Relaxed structures: R-3m Bi2Se3(0001) on C2/m In2Si2O7(010)

6 cells of Bi2Se3(0001) on 3 of In2Si2O7(010), with [10-10] along [101]; the film is strained by +5.0% and −2.6% in the plane and −1.0% along its normal. The learned potential PET-MAD placed the film on the substrate, for up to three pairs of terminations. DFT then relaxed up to 6 Å on each side of the interface, with the rest of the substrate held and the rest of the film rigid, and the same atoms of each slab alone.

The interface (36 Bi, 30 In, 105 O, 54 Se and 30 Si atoms), relaxed in r2SCAN+rVV10:
255
Lattice="3.2356 6.4791 0 -10.8768 6.4791 0 0 0 64" pbc="T T F"
O 0.711 1.803 7.655
O -6.887 4.679 7.653
O -2.183 4.679 7.653
O -5.461 8.283 7.655
O -0.757 8.283 7.655
O -8.356 11.158 7.653
In -5.441 3.241 7.764
In -0.737 3.241 7.764
In -6.909 9.721 7.764
O -8.525 6.48 8.757
O -3.821 6.48 8.757
O 0.883 6.48 8.757
Si -7.731 5.078 9.004
Si -3.026 5.078 9.004
Si 1.678 5.078 9.004
Si -9.32 7.881 9.004
Si -4.616 7.881 9.004
Si 0.088 7.881 9.004
O -1.916 2.439 9.279
O -4.26 4.042 9.28
O 0.444 4.042 9.28
O -8.089 8.919 9.279
O -3.385 8.919 9.279
O -5.728 10.521 9.28
O 0.632 1.422 10.358
O -6.808 5.057 10.36
O -2.104 5.057 10.36
O -5.54 7.901 10.358
O -0.836 7.901 10.358
O -8.276 11.536 10.36
In -5.44 3.241 10.855
In -0.736 3.241 10.855
In -6.909 9.72 10.855
In -0.001 0.001 11.77
In -6.173 6.48 11.77
In -1.469 6.48 11.77
O -1.404 1.713 12.124
O -4.771 4.766 12.126
O -0.067 4.766 12.126
O -7.577 8.192 12.124
O -2.873 8.192 12.124
O -6.239 11.245 12.126
Si -2.341 1.811 13.453
O -3.086 3.24 13.453
O 1.618 3.24 13.453
Si -3.831 4.668 13.453
Si 0.873 4.668 13.453
O -7.341 5.767 13.453
O -2.637 5.768 13.453
O 2.067 5.768 13.453
O -9.708 7.191 13.453
O -5.004 7.191 13.453
O -0.3 7.191 13.453
Si -8.514 8.29 13.453
Si -3.81 8.29 13.453
O -4.555 9.719 13.453
Si -5.3 11.147 13.453
O -1.419 1.716 14.799
O -4.754 4.764 14.799
O -0.05 4.764 14.799
O -7.592 8.195 14.799
O -2.888 8.195 14.799
O -6.222 11.243 14.799
In 0 0 15.113
In -6.173 6.479 15.113
In -1.468 6.479 15.113
In -5.438 3.24 16.103
In -0.734 3.24 16.103
In -6.907 9.719 16.103
O 0.685 1.524 16.417
O -6.857 4.955 16.417
O -2.153 4.955 16.417
O -5.488 8.003 16.417
O -0.784 8.003 16.417
O -8.326 11.434 16.417
O -1.903 2.528 17.764
O -4.27 3.951 17.764
O 0.434 3.951 17.764
Si -7.78 5.051 17.764
Si -3.076 5.051 17.764
Si 1.629 5.051 17.764
O -8.525 6.479 17.764
O -3.821 6.479 17.764
O 0.884 6.479 17.764
Si -9.27 7.908 17.764
Si -4.566 7.908 17.764
Si 0.138 7.908 17.764
O -8.075 9.007 17.764
O -3.371 9.007 17.764
O -5.738 10.43 17.764
O 0.685 1.524 19.11
O -6.857 4.955 19.11
O -2.153 4.955 19.11
O -5.488 8.003 19.11
O -0.784 8.003 19.11
O -8.326 11.434 19.11
In -5.438 3.24 19.424
In -0.734 3.24 19.424
In -6.907 9.719 19.424
In 0 0 20.414
In -6.173 6.479 20.414
In -1.468 6.479 20.414
O -1.419 1.716 20.728
O -4.754 4.764 20.728
O -0.05 4.764 20.728
O -7.592 8.195 20.728
O -2.888 8.195 20.728
O -6.222 11.243 20.728
Si -2.341 1.811 22.074
O -3.086 3.24 22.074
O 1.618 3.24 22.074
Si -3.831 4.668 22.074
Si 0.873 4.668 22.074
O -7.341 5.767 22.074
O -2.637 5.768 22.074
O 2.067 5.768 22.074
O -9.708 7.191 22.074
O -5.004 7.191 22.074
O -0.3 7.191 22.074
Si -8.514 8.29 22.074
Si -3.81 8.29 22.074
O -4.555 9.719 22.074
Si -5.3 11.147 22.074
O -1.416 1.71 23.41
O -4.761 4.757 23.411
O -0.075 4.771 23.399
O -7.566 8.187 23.398
O -2.879 8.2 23.41
O -6.224 11.249 23.409
In 3.236 6.478 23.744
In -6.166 6.465 23.755
In -1.477 6.49 23.757
In -5.438 3.239 24.713
In -0.754 3.242 24.669
In -6.881 9.714 24.668
O 0.685 1.444 25.088
O -6.798 4.993 25.137
O -5.497 7.896 25.142
O -0.839 7.962 25.136
O -8.32 11.51 25.089
O -2.145 5.059 25.15
O 0.411 4.01 26.239
O -8.052 8.952 26.236
O -1.895 2.449 26.283
O -4.263 4.021 26.334
O -3.381 8.923 26.324
O -5.744 10.512 26.282
Si 1.627 5.082 26.436
Si -9.261 7.874 26.434
Si -7.719 5.05 26.494
Si -3.025 5.077 26.537
Si -4.624 7.872 26.532
Si 0.085 7.904 26.491
O -8.45 6.485 26.628
O 0.822 6.474 26.622
O -3.825 6.474 26.79
O 0.784 1.716 27.786
In -0.689 3.2 27.811
O -5.533 8.222 27.848
In -6.95 9.762 27.809
O -8.424 11.245 27.794
O -6.9 4.717 27.874
O -2.119 4.729 27.861
O -0.732 8.223 27.877
In -2.206 9.698 27.872
Se -3.784 4.313 30.206
Se -0.244 6.429 30.16
Se -7.272 6.458 30.216
Se -3.771 8.61 30.189
Se -0.2 2.296 30.382
Se -7.397 10.543 30.412
Bi -2.626 6.527 31.665
Bi -2.552 2.157 31.789
Bi -6.054 4.296 31.791
Bi 0.847 4.454 31.83
Bi -9.555 6.388 31.8
Bi -6.263 8.503 31.855
Se -1.416 4.331 33.682
Se 1.977 6.601 33.722
Se -8.625 8.574 33.654
Se -1.694 8.672 33.735
Se -5.324 10.949 33.711
Se -4.994 6.431 33.768
Bi -0.242 2.262 35.63
Bi -3.867 4.422 35.63
Bi -7.493 6.582 35.63
Bi -0.437 6.582 35.63
Bi -4.062 8.742 35.63
Bi -7.688 10.901 35.63
Se -2.625 2.278 37.163
Se -6.251 4.438 37.163
Se 0.806 4.438 37.163
Se -9.876 6.598 37.163
Se -2.82 6.598 37.163
Se -6.446 8.757 37.163
Se -1.446 4.375 39.899
Se -5.071 6.535 39.899
Se 1.985 6.535 39.899
Se -8.697 8.695 39.899
Se -1.641 8.695 39.899
Se -5.266 10.855 39.899
Bi -0.205 2.237 41.433
Bi -3.83 4.396 41.433
Bi -7.456 6.556 41.433
Bi -0.4 6.556 41.433
Bi -4.025 8.716 41.433
Bi -7.651 10.875 41.433
Se -2.577 2.249 43.35
Se -6.202 4.409 43.35
Se 0.854 4.409 43.35
Se -9.828 6.569 43.35
Se -2.772 6.569 43.35
Se -6.397 8.728 43.35
Bi -1.515 4.422 45.269
Bi -5.141 6.582 45.269
Bi 1.915 6.582 45.269
Bi -8.766 8.742 45.269
Bi -1.71 8.742 45.269
Bi -5.336 10.901 45.269
Se -0.273 2.278 46.801
Se -3.898 4.438 46.801
Se -7.524 6.598 46.801
Se -0.468 6.598 46.801
Se -4.094 8.757 46.801
Se -7.719 10.917 46.801
Se -2.524 2.216 49.538
Se -6.15 4.375 49.538
Se 0.906 4.375 49.538
Se -9.775 6.535 49.538
Se -2.719 6.535 49.538
Se -6.345 8.695 49.538
Bi -1.478 4.396 51.072
Bi -5.104 6.556 51.072
Bi 1.953 6.556 51.072
Bi -8.729 8.716 51.072
Bi -1.673 8.716 51.072
Bi -5.299 10.875 51.072
Se -0.269 2.285 52.961
Se -3.895 4.445 52.961
Se -7.52 6.604 52.961
Se -0.464 6.604 52.961
Se -4.09 8.764 52.961
Se -7.715 10.924 52.961
Bi -2.686 2.33 54.879
Bi -6.312 4.49 54.879
Bi 0.744 4.49 54.879
Bi -9.937 6.65 54.879
Bi -2.881 6.65 54.879
Bi -6.507 8.809 54.879
Se -1.644 4.51 56.39
Se -5.27 6.67 56.39
Se 1.787 6.67 56.39
Se -8.895 8.83 56.39
Se -1.839 8.83 56.39
Se -5.465 10.989 56.39

The strained slab of R-3m Bi2Se3(0001) alone (36 Bi and 54 Se atoms), relaxed in r2SCAN+rVV10:
90
Lattice="3.2356 6.4791 0 -10.8768 6.4791 0 0 0 40.32" pbc="T T F"
Se -0.055 2.115 7.122
Se -3.679 4.274 7.121
Se -7.305 6.434 7.12
Se -0.25 6.435 7.118
Se -3.874 8.593 7.118
Se -7.501 10.753 7.119
Bi -2.444 2.134 8.63
Bi -6.071 4.294 8.629
Bi 0.983 4.297 8.63
Bi -9.697 6.454 8.629
Bi -2.642 6.455 8.63
Bi -6.266 8.615 8.629
Se -1.432 4.338 10.549
Se -5.058 6.498 10.548
Se 1.999 6.497 10.548
Se -8.682 8.658 10.547
Se -1.626 8.658 10.547
Se -5.251 10.818 10.548
Bi -0.235 2.232 12.442
Bi -3.86 4.392 12.442
Bi -7.486 6.552 12.442
Bi -0.43 6.552 12.442
Bi -4.055 8.711 12.442
Bi -7.681 10.871 12.442
Se -2.618 2.248 13.975
Se -6.244 4.408 13.975
Se 0.812 4.408 13.975
Se -9.869 6.567 13.975
Se -2.813 6.567 13.975
Se -6.439 8.727 13.975
Se -1.439 4.345 16.712
Se -5.065 6.505 16.712
Se 1.992 6.505 16.712
Se -8.69 8.665 16.712
Se -1.634 8.665 16.712
Se -5.26 10.824 16.712
Bi -0.198 2.206 18.246
Bi -3.823 4.366 18.246
Bi -7.449 6.526 18.246
Bi -0.393 6.526 18.246
Bi -4.018 8.685 18.246
Bi -7.644 10.845 18.246
Se -2.57 2.219 20.162
Se -6.195 4.379 20.162
Se 0.861 4.379 20.162
Se -9.821 6.538 20.162
Se -2.765 6.538 20.162
Se -6.39 8.698 20.162
Bi -1.508 4.392 22.081
Bi -5.134 6.552 22.081
Bi 1.922 6.552 22.081
Bi -8.76 8.711 22.081
Bi -1.703 8.711 22.081
Bi -5.329 10.871 22.081
Se -0.266 2.248 23.613
Se -3.892 4.408 23.613
Se -7.517 6.567 23.613
Se -0.461 6.567 23.613
Se -4.087 8.727 23.613
Se -7.712 10.887 23.613
Se -2.517 2.186 26.35
Se -6.143 4.345 26.35
Se 0.913 4.345 26.35
Se -9.769 6.505 26.35
Se -2.712 6.505 26.35
Se -6.338 8.665 26.35
Bi -1.471 4.366 27.884
Bi -5.097 6.526 27.884
Bi 1.959 6.526 27.884
Bi -8.723 8.685 27.884
Bi -1.666 8.685 27.884
Bi -5.292 10.845 27.884
Se -0.262 2.255 29.773
Se -3.888 4.415 29.773
Se -7.513 6.574 29.773
Se -0.457 6.574 29.773
Se -4.083 8.734 29.773
Se -7.709 10.894 29.773
Bi -2.679 2.3 31.691
Bi -6.305 4.46 31.691
Bi 0.751 4.46 31.691
Bi -9.931 6.619 31.691
Bi -2.874 6.619 31.691
Bi -6.5 8.779 31.691
Se -1.637 4.48 33.202
Se -5.263 6.64 33.202
Se 1.794 6.64 33.202
Se -8.888 8.8 33.202
Se -1.832 8.8 33.202
Se -5.458 10.959 33.202
